Relaxed point defects in CsBiO2 (C2/c)

Each is one defect in a periodic cell, named by the atoms that it adds and removes. Nearby atoms may have rearranged, and its site needn't be the most stable one. Unless it was free, the lattice is the bulk crystal's, which may come from another functional.

One O vacancy (Bi12Cs12O23, charge +2), loosely relaxed in r2SCAN+rVV10:
47
Lattice="3.209 -9.0381 -5.0171 -3.209 -9.0381 5.0171 -9.1569 -4.5191 -5.0648" pbc="T T T"
O -6.799 -13.166 -6.531
Cs -4.206 -14.763 -6.39
Cs -0.074 -10.181 -6.397
Cs -8.297 -19.326 -6.264
Bi -8.375 -14.511 -6.283
Cs -8.308 -10.354 -6.31
Bi -4.135 -9.83 -6.329
O -5.748 -17.508 -6.078
O -5.824 -8.621 -6.094
O -1.704 -13.094 -5.758
O -8.419 -14.121 -4.012
O -4.163 -9.578 -4.027
O -8.36 -4.914 -4.029
Bi -5.798 -17.117 -3.802
Cs -9.979 -16.859 -3.758
Bi -1.205 -12.414 -3.78
Cs -5.884 -12.301 -3.822
Bi -5.784 -8.271 -3.792
Cs -9.655 -7.762 -3.844
Bi 2.284 -8.273 -3.75
Cs -1.766 -7.867 -3.682
O -7.378 -18.465 -3.59
O 0.786 -9.751 -3.543
O -7.323 -9.662 -3.532
O -3.426 -4.972 -3.422
O -2.228 -13.292 -2.127
O -10.036 -12.948 -1.553
O -1.653 -3.994 -1.552
O -5.814 -17.431 -1.505
O -5.765 -8.494 -1.494
Cs -3.376 -10.391 -1.254
Cs -7.638 -14.829 -1.242
Bi -7.364 -9.825 -1.211
Bi -3.222 -5.334 -1.199
Bi -3.592 -14.567 -1.149
O -5.136 -13.23 -1.055
O -0.834 -8.671 -1.063
O -0.865 -17.552 -1.034
O -3.377 -14.084 0.91
O -7.367 -9.375 1.042
O -2.982 -4.824 1.069
Bi -5.029 -12.719 1.249
Cs -9.096 -12.235 1.214
Bi -0.842 -8.231 1.202
Cs -4.842 -7.66 1.243
O -2.471 -9.532 1.468
Bi -2.435 -9.805 3.751

One Bi vacancy (Bi11Cs12O24, charge -3), loosely relaxed in r2SCAN+rVV10:
47
Lattice="3.209 -9.0381 -5.0171 -3.209 -9.0381 5.0171 -9.1569 -4.5191 -5.0648" pbc="T T T"
O -6.909 -13.243 -6.694
Cs -8.169 -10.474 -6.472
Cs -4.325 -14.649 -6.373
Cs 0.052 -10.172 -6.18
Bi -4.169 -9.821 -6.194
O -5.867 -17.602 -6.101
O -1.634 -12.842 -6.141
O -5.796 -8.481 -6.112
O -7.284 -6.096 -4.355
O -4.141 -9.479 -4.056
O -8.394 -14.012 -3.912
Cs -5.907 -12.287 -3.853
Bi -5.881 -7.944 -3.879
Bi -5.851 -17.222 -3.815
Cs -1.599 -7.783 -3.761
Cs -9.949 -7.677 -3.793
Bi -1.685 -12.476 -3.705
O -7.433 -18.545 -3.584
O -7.39 -9.402 -3.595
O -3.289 -4.966 -3.554
O -3.442 -14.035 -3.52
O -0.279 -10.63 -3.228
O -5.804 -17.503 -1.516
O -9.985 -13 -1.54
O -1.763 -12.997 -1.467
O -1.68 -4.004 -1.457
Bi -3.388 -14.33 -1.376
O -5.926 -8.29 -1.42
Cs -7.488 -14.75 -1.251
Bi -11.466 -14.508 -1.281
Cs -3.328 -10.195 -1.348
Bi 0.692 -10.016 -1.273
Bi -7.378 -9.762 -1.324
Bi -3.358 -5.244 -1.225
Cs 0.639 -14.966 -1.12
O -4.948 -12.96 -1.039
O -0.781 -8.497 -1.041
O -0.637 -17.718 -0.865
O -3.326 -14.006 1.045
O -7.447 -9.511 1.017
O -3.368 -4.885 1.048
Cs -9.147 -12.283 1.194
Bi -0.821 -8.16 1.24
Bi -4.895 -12.672 1.276
Cs -0.814 -12.251 1.257
O -2.4 -9.496 1.34
Cs -4.888 -7.738 1.314

One Bi vacancy (Bi11Cs12O24, charge -2, atomic moments summing to 0.9 μB), loosely relaxed in r2SCAN+rVV10:
47
Lattice="3.209 -9.0381 -5.0171 -3.209 -9.0381 5.0171 -9.1569 -4.5191 -5.0648" pbc="T T T"
O -6.906 -13.209 -6.669
Cs -8.194 -10.455 -6.476
Cs -4.315 -14.641 -6.389
Cs 0.044 -10.156 -6.172
Bi -4.156 -9.829 -6.224
O -5.863 -17.578 -6.084
O -1.626 -12.82 -6.108
O -5.799 -8.516 -6.115
O -7.229 -6.19 -4.423
O -4.163 -9.481 -4.052
O -8.412 -14.042 -3.949
Bi -5.895 -8.007 -3.894
Bi -5.831 -17.21 -3.8
Cs -5.904 -12.271 -3.848
Cs -1.632 -7.764 -3.753
Cs -9.952 -7.7 -3.793
Bi -1.678 -12.499 -3.701
O -7.412 -18.54 -3.566
O -7.41 -9.443 -3.597
O -3.407 -13.99 -3.536
O -3.304 -4.961 -3.55
O -0.314 -10.712 -3.165
O -5.795 -17.503 -1.503
O -9.962 -12.996 -1.545
O -1.773 -12.992 -1.476
O -5.932 -8.285 -1.467
O -1.675 -3.994 -1.47
Bi -3.399 -14.318 -1.363
Bi -11.48 -14.46 -1.319
Cs -3.327 -10.203 -1.333
Bi -7.39 -9.756 -1.313
Cs -7.497 -14.769 -1.245
Bi 0.707 -9.978 -1.229
Bi -3.351 -5.23 -1.23
Cs 0.655 -14.94 -1.117
O -4.965 -12.958 -1.049
O -0.805 -8.505 -1.026
O -0.637 -17.676 -0.876
O -3.341 -14.007 1.012
O -7.428 -9.496 1.02
O -3.366 -4.897 1.051
Cs -9.112 -12.267 1.196
Bi -0.814 -8.15 1.244
Bi -4.91 -12.671 1.264
Cs -0.812 -12.281 1.258
Cs -4.895 -7.722 1.29
O -2.387 -9.508 1.397

One interstitial O atom (Bi12Cs12O25, charge -2), loosely relaxed in r2SCAN+rVV10:
49
Lattice="3.209 -9.0381 -5.0171 -3.209 -9.0381 5.0171 -9.1569 -4.5191 -5.0648" pbc="T T T"
Bi -6.738 -12.715 -8.792
O -6.751 -13.119 -6.534
Cs -4.118 -14.773 -6.293
Bi -8.146 -14.7 -6.316
Cs -0.038 -10.256 -6.315
Bi -4.24 -9.939 -6.317
O -5.835 -17.536 -6.095
O -5.882 -8.637 -6.088
O -1.958 -12.62 -5.915
O -8.177 -14.453 -4.166
O -4.273 -9.612 -4.008
O -8.287 -4.938 -3.972
O -0.169 -13.504 -3.927
Cs -9.861 -7.757 -3.942
Bi -5.862 -17.222 -3.785
Cs -5.972 -12.36 -3.792
Bi -1.942 -12.419 -3.766
Bi -5.856 -8.254 -3.827
O -7.429 -18.598 -3.601
O -3.333 -14.005 -3.554
O -7.448 -9.591 -3.575
O 0.904 -9.602 -3.63
Cs -1.766 -7.857 -3.603
O -3.386 -5.192 -3.588
O -5.885 -17.596 -1.487
O -9.919 -12.904 -1.498
O -5.876 -8.514 -1.52
O -1.783 -4.043 -1.504
Cs 0.809 -14.76 -1.429
O -1.832 -13.018 -1.385
Cs -7.523 -14.858 -1.326
Bi -3.348 -14.422 -1.3
Bi -11.439 -14.277 -1.286
Bi -7.463 -9.854 -1.269
Cs 0.673 -5.864 -1.27
O -5.007 -13.159 -1.095
Cs -3.446 -10.316 -1.132
O -0.76 -9.094 -1.12
O -0.705 -17.497 -1.036
Bi -3.413 -5.285 -0.982
O -2.168 -6.857 -0.043
O -3.434 -14.172 1.03
O -7.436 -9.485 0.999
Bi -0.779 -8.287 0.957
Bi -5.062 -12.868 1.235
Cs -0.897 -12.358 1.288
Cs -8.984 -12.283 1.26
Cs -4.833 -7.732 1.257
O -2.356 -9.58 1.501

One interstitial O atom (Bi12Cs12O25, charge -1, atomic moments summing to 0.9 μB), loosely relaxed in r2SCAN+rVV10:
49
Lattice="3.209 -9.0381 -5.0171 -3.209 -9.0381 5.0171 -9.1569 -4.5191 -5.0648" pbc="T T T"
Bi -6.738 -12.704 -8.799
O -6.756 -13.095 -6.533
Cs -4.149 -14.791 -6.312
Bi -8.167 -14.656 -6.349
Cs -0.066 -10.233 -6.286
Bi -4.238 -9.924 -6.314
O -5.83 -17.549 -6.088
O -5.877 -8.634 -6.098
O -1.838 -12.812 -5.956
O -8.27 -14.314 -4.137
O -4.272 -9.598 -4.011
O -8.273 -4.902 -4.005
O -0.142 -13.513 -3.901
Cs -9.83 -7.76 -3.903
Bi -5.865 -17.223 -3.784
Cs -5.951 -12.35 -3.784
Bi -5.861 -8.252 -3.823
Bi -1.935 -12.478 -3.743
O -7.422 -18.612 -3.595
O -3.342 -14.042 -3.562
O -7.439 -9.603 -3.564
O 0.917 -9.621 -3.58
Cs -1.767 -7.845 -3.61
O -3.356 -5.162 -3.458
O -9.956 -12.936 -1.621
O -5.89 -17.573 -1.486
O -5.874 -8.5 -1.52
O -1.732 -3.941 -1.49
Cs 0.817 -14.775 -1.42
O -1.86 -12.997 -1.447
Cs -7.53 -14.859 -1.282
Bi -3.361 -14.435 -1.296
Bi -11.487 -14.309 -1.305
Bi -7.45 -9.854 -1.263
Cs -3.48 -10.336 -1.175
Cs 0.696 -5.868 -1.248
O -5.036 -13.201 -1.072
O -0.801 -9.099 -1.134
O -0.743 -17.521 -1.04
Bi -3.337 -5.211 -1.002
O -2.097 -6.798 -0.016
O -3.411 -14.142 1.027
O -7.437 -9.476 1.015
Bi -0.824 -8.366 0.986
Bi -5.029 -12.831 1.244
Cs -8.988 -12.284 1.215
Cs -4.856 -7.72 1.234
Cs -0.879 -12.387 1.255
O -2.418 -9.648 1.477

O in place of one Cs atom (Bi12Cs11O25, charge +1), loosely relaxed in r2SCAN+rVV10:
48
Lattice="3.209 -9.0381 -5.0171 -3.209 -9.0381 5.0171 -9.1569 -4.5191 -5.0648" pbc="T T T"
O -6.633 -13.125 -6.702
Bi -4.414 -9.651 -6.412
Cs -0.149 -10.427 -6.334
Cs -4.276 -14.821 -6.24
Bi -8.272 -14.395 -6.248
O -5.87 -17.648 -6.084
O -1.75 -13.138 -6.145
O -6.067 -8.003 -6.009
O -8.205 -5.349 -4.269
O -4.408 -9.234 -4.186
O -8.142 -13.695 -4.095
Bi -5.847 -17.223 -3.866
Bi -9.871 -12.572 -3.933
Cs -5.696 -12.125 -3.859
Bi 2.482 -8.494 -3.878
Bi -1.742 -12.792 -3.849
Cs -1.708 -7.867 -3.812
O -3.37 -14.095 -3.661
O -7.503 -18.487 -3.591
O -3.379 -5.015 -3.621
O 0.861 -9.729 -3.543
O -7.46 -9.505 -3.516
Bi -5.967 -8.051 -3.497
O -10.171 -16.359 -1.923
O -1.8 -13.082 -1.593
O -9.832 -12.886 -1.583
O -5.886 -17.617 -1.542
Cs 0.957 -5.634 -1.524
O -1.721 -4.161 -1.54
Cs -7.36 -14.731 -1.413
Bi -11.242 -14.37 -1.447
Bi -3.382 -14.423 -1.36
O -5.847 -8.663 -1.406
Bi -3.366 -5.441 -1.358
Bi -7.505 -9.98 -1.255
Cs -3.173 -10.406 -1.208
Cs 0.606 -14.643 -1.128
O -4.918 -13.023 -1.119
O -0.72 -8.52 -1.067
O -3.454 -14.269 0.915
O -3.387 -5.128 0.947
O -7.501 -9.574 0.996
Bi -4.908 -12.808 1.198
Cs -0.865 -3.428 1.186
Cs -9.072 -12.293 1.278
Cs -4.896 -7.841 1.25
O -2.193 -9.575 1.491
O -3.95 -8.985 3.861

O in place of one Cs atom (Bi12Cs11O25, charge -1), loosely relaxed in r2SCAN+rVV10:
48
Lattice="3.209 -9.0381 -5.0171 -3.209 -9.0381 5.0171 -9.1569 -4.5191 -5.0648" pbc="T T T"
Cs -8.015 -9.688 -6.706
O -6.713 -13.132 -6.571
Cs -4.253 -14.897 -6.493
Cs 0.123 -10.472 -6.357
Bi -8.345 -14.429 -6.252
Bi -3.977 -10.037 -6.229
O -5.762 -17.614 -6.083
O -5.466 -8.629 -6.012
O -8.315 -4.738 -4.208
O -8.331 -13.872 -4.061
Bi -1.793 -12.767 -3.925
Cs -5.82 -12.284 -3.855
O -4.065 -9.713 -3.899
Bi -5.728 -17.383 -3.756
O -3.401 -14.104 -3.774
Bi -5.621 -8.305 -3.768
Cs -1.647 -7.891 -3.785
Bi 2.296 -8.152 -3.704
O -7.324 -9.538 -3.622
O -3.371 -5.273 -3.639
O -7.249 -18.784 -3.493
O 0.872 -9.663 -3.531
O -1.898 -13.081 -1.663
O -9.845 -12.76 -1.618
O -1.756 -4.276 -1.599
O -5.57 -17.768 -1.488
Cs -7.627 -14.967 -1.459
O -5.752 -8.667 -1.49
Bi -3.432 -14.487 -1.449
Bi -7.406 -9.942 -1.355
Bi -3.378 -5.535 -1.33
O -5.064 -13.208 -1.171
O -4.939 -4.144 -1.185
O -0.93 -17.38 -1.051
Cs 0.637 -14.463 -1.087
Cs -3.221 -10.439 -1.072
O -0.781 -8.542 -1.065
O -3.43 -14.295 0.812
O -3.373 -5.05 0.942
O -7.343 -9.664 0.953
Bi -4.996 -12.955 1.138
Bi -0.707 -7.943 1.105
Cs -0.731 -3.33 1.094
Cs -8.902 -12.337 1.154
Cs -5.02 -7.736 1.165
O -2.428 -9.12 1.515
O -2.471 -11.388 3.688
Bi -2.386 -9.406 3.672

O in place of one Cs atom (Bi12Cs11O25, charge -3), loosely relaxed in r2SCAN+rVV10:
48
Lattice="3.209 -9.0381 -5.0171 -3.209 -9.0381 5.0171 -9.1569 -4.5191 -5.0648" pbc="T T T"
Bi -6.547 -12.962 -8.884
Cs -8.063 -10.104 -6.658
O -6.571 -13.14 -6.532
Cs -4.214 -14.966 -6.312
Cs 0.046 -10.433 -6.302
Bi -8.288 -14.308 -6.21
Bi -4.065 -9.922 -6.218
O -5.815 -17.748 -6.117
O -1.691 -13.213 -6.109
O -5.617 -8.558 -6.008
O -8.263 -5.323 -4.05
O -8.227 -13.796 -4.017
O -4.071 -9.549 -3.906
Cs -9.886 -7.905 -3.913
Bi -5.847 -17.389 -3.825
Bi -1.726 -12.759 -3.842
Cs -5.694 -12.251 -3.838
Bi -9.641 -12.241 -3.771
Cs -1.539 -7.843 -3.802
O -3.326 -14.099 -3.651
Bi -5.693 -8.231 -3.719
O -7.31 -9.591 -3.583
O -7.333 -18.807 -3.493
O 0.959 -9.709 -3.54
O -3.459 -5.479 -3.449
O -9.709 -12.645 -1.673
O -1.812 -12.989 -1.56
O -5.711 -17.607 -1.525
O -1.722 -4.358 -1.496
Cs -7.527 -14.844 -1.375
O -5.791 -8.621 -1.448
Bi -3.386 -14.34 -1.293
Bi -7.375 -10.003 -1.304
Bi -3.377 -5.624 -1.278
O -4.985 -13.039 -1.172
O -0.699 -17.648 -1.083
Cs 0.621 -14.736 -1.119
O -0.542 -8.283 -1.125
Cs -3.12 -10.342 -0.96
O -3.419 -14.058 0.941
O -7.445 -9.653 0.993
O -3.332 -5.031 1.09
Cs -9.052 -12.487 1.152
Bi -5.055 -12.793 1.345
O -2.293 -8.762 1.313
Cs -5.028 -7.814 1.319
O -3.895 -10.97 2.047
Bi -2.382 -9.869 3.182

O in place of one Cs atom (Bi12Cs11O25, charge -2, atomic moments summing to 0.9 μB), loosely relaxed in r2SCAN+rVV10:
48
Lattice="3.209 -9.0381 -5.0171 -3.209 -9.0381 5.0171 -9.1569 -4.5191 -5.0648" pbc="T T T"
Bi -6.591 -12.919 -8.889
Cs -8.011 -10.081 -6.626
O -6.569 -13.161 -6.543
Cs -4.225 -14.958 -6.36
Cs 0.055 -10.439 -6.313
Bi -8.291 -14.312 -6.209
Bi -4.046 -9.933 -6.214
O -5.81 -17.731 -6.119
O -1.718 -13.186 -6.13
O -5.577 -8.545 -5.985
O -8.302 -5.28 -4.176
O -8.245 -13.812 -4.005
Bi -1.753 -12.743 -3.862
O -4.055 -9.583 -3.893
Bi -5.821 -17.397 -3.817
Bi -9.685 -12.284 -3.822
Cs -5.718 -12.252 -3.819
Cs -1.555 -7.863 -3.768
O -3.366 -14.066 -3.662
Bi -5.658 -8.246 -3.713
O -7.3 -9.56 -3.597
O -7.32 -18.802 -3.488
O 0.925 -9.674 -3.527
O -3.401 -5.305 -3.492
O -9.835 -12.801 -1.66
O -1.812 -13.019 -1.584
O -5.68 -17.63 -1.517
O -1.708 -4.396 -1.476
Cs -7.497 -14.871 -1.388
O -5.786 -8.651 -1.442
Bi -3.389 -14.358 -1.313
Bi -7.387 -9.997 -1.32
Bi -3.402 -5.591 -1.266
O -0.755 -17.557 -1.097
Cs 0.624 -14.677 -1.128
O -4.954 -13.001 -1.066
O -0.544 -8.259 -1.06
Cs -3.12 -10.35 -0.972
O -3.374 -14.173 0.94
O -7.436 -9.689 0.974
O -3.371 -5.05 1.02
Cs -0.73 -3.373 1.141
Cs -9.047 -12.453 1.157
O -2.352 -8.767 1.305
Cs -5.068 -7.783 1.294
Bi -4.945 -12.86 1.36
O -3.785 -11.138 2.141
Bi -2.372 -9.748 3.277

O in place of one Bi atom (Bi11Cs12O25, charge +1), loosely relaxed in r2SCAN+rVV10:
48
Lattice="3.209 -9.0381 -5.0171 -3.209 -9.0381 5.0171 -9.1569 -4.5191 -5.0648" pbc="T T T"
O -6.95 -13.294 -7.995
O -6.918 -13.324 -6.502
Cs -4.23 -14.772 -6.334
Cs 0 -10.043 -6.23
Bi -4.111 -9.859 -6.246
O -5.959 -17.569 -6.065
O -1.702 -12.874 -6.067
O -5.923 -8.751 -6.033
O -8.384 -13.999 -4.081
O -6.628 -6.472 -4.083
O -4.205 -9.25 -3.988
Bi -6.086 -8.398 -3.893
Cs -9.894 -7.676 -3.855
Bi -5.898 -17.175 -3.773
Bi -1.716 -12.548 -3.784
Cs -5.879 -12.375 -3.769
Cs -1.697 -7.622 -3.785
Cs -10.05 -16.868 -3.655
O -3.292 -13.91 -3.589
O -7.623 -9.751 -3.618
O -7.431 -18.574 -3.454
O -3.33 -4.866 -3.541
O 0.996 -9.482 -3.291
O -6.054 -8.466 -1.705
O -9.993 -12.928 -1.631
O -5.844 -17.451 -1.484
O -1.785 -12.822 -1.473
Cs 0.855 -6.062 -1.514
O -1.693 -3.829 -1.513
O -0.755 -17.378 -1.334
Bi -3.325 -14.244 -1.285
Cs -3.505 -10.219 -1.279
Bi -3.296 -5.157 -1.263
Cs -7.577 -14.822 -1.16
Bi -7.592 -9.866 -1.238
Cs 0.612 -14.781 -1.135
O -4.985 -12.981 -1.074
Bi 0.502 -10.114 -1.101
O -0.953 -8.66 -1.063
O -3.365 -13.933 1.004
O -7.464 -9.419 0.99
O -3.306 -4.814 1.041
Cs -4.959 -7.594 1.102
Bi -4.95 -12.58 1.223
Cs -9.178 -12.381 1.235
Bi -0.854 -8.134 1.207
O -2.348 -9.613 1.411
Bi -2.503 -9.717 3.581

O in place of one Bi atom (Bi11Cs12O25, charge -1), loosely relaxed in r2SCAN+rVV10:
48
Lattice="3.209 -9.0381 -5.0171 -3.209 -9.0381 5.0171 -9.1569 -4.5191 -5.0648" pbc="T T T"
Cs -4.403 -14.634 -6.372
Cs -8.235 -10.31 -6.379
Bi -8.265 -14.234 -6.255
Cs -0.216 -10.334 -6.349
O -6.796 -12.86 -6.177
Bi -4.271 -9.778 -6.224
O -5.926 -17.524 -6.084
O -1.73 -13.052 -6.062
O -5.83 -8.371 -6.078
O -7.322 -6.023 -4.311
O 2.199 -8.794 -4.09
O -8.539 -14.147 -4.003
O -4.205 -9.486 -4.042
Bi -5.904 -17.179 -3.793
Bi -1.714 -12.738 -3.77
O 0.932 -9.427 -3.769
Bi -5.824 -7.959 -3.789
Cs -1.641 -7.731 -3.795
Cs -5.88 -12.117 -3.665
O -7.488 -18.505 -3.592
O -3.366 -14.007 -3.553
O -7.426 -9.312 -3.562
O -3.343 -4.929 -3.556
O -5.856 -17.507 -1.511
O -10.069 -13.094 -1.533
O -1.732 -13.081 -1.492
O -1.745 -4.018 -1.466
O -5.911 -8.345 -1.4
Cs -7.456 -14.733 -1.272
Bi -3.379 -14.351 -1.267
Cs -3.341 -10.22 -1.33
Bi -7.465 -9.728 -1.307
Bi -3.348 -5.358 -1.291
Bi -11.382 -14.68 -1.172
Cs 0.696 -14.972 -1.121
O -0.816 -8.483 -1.081
O -4.928 -12.975 -1.018
O -0.771 -17.922 -0.545
O -3.352 -14.016 1.018
O -7.513 -9.481 1.013
O -3.378 -5.094 1.03
Cs -9.2 -12.298 1.224
Cs -0.808 -12.28 1.186
Bi -0.934 -8.214 1.244
Bi -4.923 -12.663 1.276
Cs -5.011 -7.778 1.308
Cs -0.856 -3.195 1.292
O -2.553 -9.481 1.402

O in place of one Bi atom (Bi11Cs12O25, charge -3), loosely relaxed in r2SCAN+rVV10:
48
Lattice="3.209 -9.0381 -5.0171 -3.209 -9.0381 5.0171 -9.1569 -4.5191 -5.0648" pbc="T T T"
O -6.987 -13.228 -6.586
Cs -8.22 -10.52 -6.484
Cs -4.348 -14.637 -6.357
Bi -4.156 -9.87 -6.27
Cs -0.017 -10.115 -6.233
O -5.841 -17.505 -6.096
O -1.636 -12.764 -6.122
O -5.848 -8.657 -6.094
O -4.16 -9.601 -4.054
O -7.016 -6.064 -4.145
O -8.156 -5.084 -4.106
O -0.138 -13.805 -3.96
Bi -5.88 -17.138 -3.795
O -8.503 -14.027 -3.84
Cs -5.956 -12.364 -3.83
Bi -5.843 -8.22 -3.807
Cs -9.86 -7.611 -3.846
Bi -1.692 -12.395 -3.695
Cs -1.623 -7.777 -3.748
O -7.461 -18.47 -3.572
O -7.423 -9.605 -3.56
O -3.407 -13.989 -3.518
O -3.307 -4.973 -3.533
O -0.229 -10.583 -3.235
O -10.13 -12.817 -1.555
O -5.862 -17.454 -1.5
O -5.877 -8.538 -1.483
O -1.689 -3.921 -1.476
Bi -3.377 -14.317 -1.375
O -1.804 -12.914 -1.438
Cs -3.349 -10.231 -1.289
Bi -7.486 -9.84 -1.266
O -0.917 -17.3 -1.211
Cs -7.667 -14.774 -1.159
Cs 0.636 -14.738 -1.172
Bi 0.646 -10.047 -1.247
Bi -3.355 -5.162 -1.206
O -5.008 -13.016 -1.044
O -0.861 -8.556 -1.026
O -3.353 -13.991 1.048
O -7.487 -9.436 1.034
Bi -4.936 -12.672 1.238
Cs -9.155 -12.263 1.194
Bi -0.861 -8.106 1.216
Cs -4.979 -7.581 1.156
Cs -0.914 -12.19 1.373
O -2.491 -9.401 1.38
Bi -2.606 -9.624 3.718

O in place of one Bi atom (Bi11Cs12O25, charge +2, atomic moments summing to 0.9 μB), loosely relaxed in r2SCAN+rVV10:
48
Lattice="3.209 -9.0381 -5.0171 -3.209 -9.0381 5.0171 -9.1569 -4.5191 -5.0648" pbc="T T T"
O -6.97 -13.295 -8.028
O -6.921 -13.292 -6.563
Cs -4.215 -14.795 -6.316
Cs -0.028 -10.045 -6.271
Bi -4.122 -9.852 -6.249
O -5.958 -17.548 -6.061
O -1.698 -12.891 -6.055
O -5.928 -8.739 -6.031
O -8.392 -14.006 -4.085
O -6.638 -6.464 -4.077
O -4.211 -9.254 -3.99
Bi -6.09 -8.391 -3.89
Bi -5.896 -17.17 -3.766
Bi -1.687 -12.561 -3.792
Cs -5.888 -12.355 -3.764
Cs -9.899 -7.696 -3.837
Cs -1.713 -7.625 -3.8
Cs -10.021 -16.879 -3.635
O -3.28 -13.894 -3.561
O -7.636 -9.734 -3.618
O -7.432 -18.565 -3.457
O -3.322 -4.87 -3.534
O 0.991 -9.415 -3.333
O -6.05 -8.466 -1.704
O -9.994 -12.949 -1.639
O -5.84 -17.454 -1.48
O -1.743 -12.809 -1.491
Cs 0.796 -5.99 -1.456
O -1.679 -3.859 -1.527
O -0.757 -17.412 -1.303
Bi -3.297 -14.218 -1.28
Cs -3.515 -10.2 -1.29
Bi -3.296 -5.169 -1.276
Cs -7.588 -14.832 -1.159
Bi -7.6 -9.858 -1.239
Cs 0.631 -14.814 -1.11
O -4.964 -12.97 -1.055
Bi 0.501 -10.12 -1.062
O -0.942 -8.679 -1.084
O -3.343 -13.917 0.989
O -7.462 -9.418 0.987
O -3.293 -4.843 1.015
Cs -4.959 -7.623 1.115
Bi -4.943 -12.585 1.222
Cs -9.194 -12.377 1.224
Bi -0.877 -8.141 1.232
O -2.357 -9.628 1.411
Bi -2.506 -9.747 3.588

O in place of one Bi atom (Bi11Cs12O25, charge -2, atomic moments summing to 0.9 μB), loosely relaxed in r2SCAN+rVV10:
48
Lattice="3.209 -9.0381 -5.0171 -3.209 -9.0381 5.0171 -9.1569 -4.5191 -5.0648" pbc="T T T"
O -6.935 -13.06 -6.496
Cs -8.26 -10.403 -6.451
Cs -4.341 -14.628 -6.363
Bi -4.177 -9.871 -6.287
Cs -0.051 -10.11 -6.226
O -5.82 -17.457 -6.075
O -5.845 -8.626 -6.099
O -1.616 -12.783 -6.039
O -7.01 -6.063 -4.161
O -4.185 -9.642 -4.067
O -8.163 -5.106 -4.131
O -8.547 -14.081 -3.973
Bi -5.856 -17.129 -3.777
Cs -5.944 -12.269 -3.797
Bi -5.824 -8.204 -3.81
Cs -1.724 -7.74 -3.758
Cs -9.861 -7.64 -3.819
Bi -1.632 -12.529 -3.679
O -7.458 -18.436 -3.586
O -7.437 -9.547 -3.555
O -3.382 -13.907 -3.531
O -3.331 -4.936 -3.542
O -0.381 -10.774 -3.159
O -10.086 -12.897 -1.598
O -5.863 -17.467 -1.486
O -1.781 -12.993 -1.453
O -5.854 -8.53 -1.484
O -1.686 -3.935 -1.495
Bi -3.408 -14.321 -1.332
Cs -3.308 -10.253 -1.327
Bi -7.48 -9.809 -1.264
O -0.897 -17.356 -1.193
Cs -7.668 -14.765 -1.2
Bi 0.716 -9.886 -1.169
Bi -3.334 -5.192 -1.232
Cs 0.663 -14.81 -1.127
O -5.016 -12.998 -1.052
O -0.842 -8.473 -1.072
O -3.379 -13.991 0.988
O -7.483 -9.449 1.045
O -3.305 -4.891 1.057
Bi -4.953 -12.645 1.225
Cs -9.161 -12.271 1.199
Bi -0.896 -8.087 1.22
Cs -4.987 -7.62 1.168
Cs -0.902 -12.213 1.348
O -2.507 -9.379 1.341
Bi -2.596 -9.682 3.715

Cs in place of one O atom (Bi12Cs13O23, charge +1), loosely relaxed in r2SCAN+rVV10:
48
Lattice="3.209 -9.0381 -5.0171 -3.209 -9.0381 5.0171 -9.1569 -4.5191 -5.0648" pbc="T T T"
Bi -6.738 -12.676 -8.836
O -6.67 -12.992 -6.553
Cs -4.263 -14.814 -6.492
Bi -8.282 -14.355 -6.337
Cs -0.249 -10.261 -6.262
Bi -4.214 -9.891 -6.241
O -1.779 -13.223 -6.135
O -5.903 -8.679 -6.044
Bi -6.412 -17.635 -4.211
O -4.459 -18.415 -4.102
O -8.374 -5.007 -4.068
O -8.209 -13.985 -3.979
O -4.177 -9.361 -3.973
Cs -5.843 -12.064 -3.895
Bi -1.715 -12.818 -3.757
Bi -9.882 -12.722 -3.789
Bi -5.91 -8.209 -3.783
Cs -1.658 -7.726 -3.819
O -3.173 -5.042 -3.657
O -7.668 -19.157 -3.56
Cs -9.811 -16.585 -3.605
O -7.373 -9.682 -3.543
O 0.811 -9.474 -3.511
Cs -4.811 -15.258 -2.965
O -6.12 -17.406 -1.791
Cs 0.726 -15.065 -1.453
O -9.994 -13.113 -1.51
O -5.948 -8.446 -1.498
O -1.837 -3.794 -1.547
O -1.295 -12.609 -1.345
Cs -3.2 -10.235 -1.334
Bi -7.353 -9.981 -1.276
O -9.225 -9.053 -1.33
Bi -3.269 -5.331 -1.31
Cs 0.734 -5.747 -1.196
O -0.888 -17.625 -1.062
Cs -7.678 -14.812 -1.099
O -4.523 -13.192 -1.051
O -0.726 -8.519 -1.005
Bi -2.63 -14.1 -0.79
O -3.256 -5.089 0.947
Bi -4.95 -12.588 1.222
Cs -9.024 -12.355 1.221
Cs -4.828 -7.878 1.16
Cs -0.939 -3.249 1.235
O -3.134 -13.664 1.288
O -2.378 -9.5 1.453
Bi -2.48 -9.893 3.748

Cs in place of one O atom (Bi12Cs13O23, charge +3), loosely relaxed in r2SCAN+rVV10:
48
Lattice="3.209 -9.0381 -5.0171 -3.209 -9.0381 5.0171 -9.1569 -4.5191 -5.0648" pbc="T T T"
Cs -4.172 -14.879 -6.921
O -6.785 -13.141 -6.601
Cs -0.213 -10.127 -6.404
Cs -8.238 -19.44 -6.32
Bi -4.18 -10.046 -6.329
O -5.83 -17.456 -6.1
O -5.868 -8.835 -6.09
O -1.842 -13.195 -5.461
O -8.387 -4.807 -4.164
O -8.396 -14.13 -4.067
O -4.17 -18.156 -4.002
O -4.209 -9.776 -4.009
Cs -6.394 -11.979 -3.875
Bi -5.691 -8.301 -3.868
Cs -9.703 -7.72 -3.922
Bi -6.048 -17.222 -3.827
Bi 2.223 -8.247 -3.821
Cs -9.804 -16.796 -3.698
Cs -4.06 -14.347 -3.655
Cs -1.906 -7.915 -3.701
O -7.403 -18.789 -3.616
Bi -1.024 -12.397 -3.614
O 0.756 -9.751 -3.594
O -7.419 -9.422 -3.5
O -3.473 -5.087 -3.398
O -1.974 -13.274 -1.865
O -10.026 -13.078 -1.631
O -5.961 -17.561 -1.524
O -5.72 -8.403 -1.545
O -1.933 -3.805 -1.528
Cs -7.526 -14.861 -1.268
Bi 0.808 -9.995 -1.27
Cs -3.39 -10.507 -1.247
Bi -7.36 -9.668 -1.2
Cs 0.674 -5.779 -1.221
O -0.921 -17.566 -1.105
O -0.854 -8.731 -1.11
Bi -3.323 -5.322 -1.138
O -4.856 -13.67 -0.892
Bi -3.035 -14.556 -0.513
Cs -9.07 -12.269 1.053
O -2.899 -4.872 1.11
Bi -0.881 -8.309 1.154
Cs -4.703 -7.808 1.187
O -3.249 -13.619 1.333
Bi -5.197 -12.686 1.276
O -2.477 -9.641 1.412
Bi -2.499 -9.852 3.697
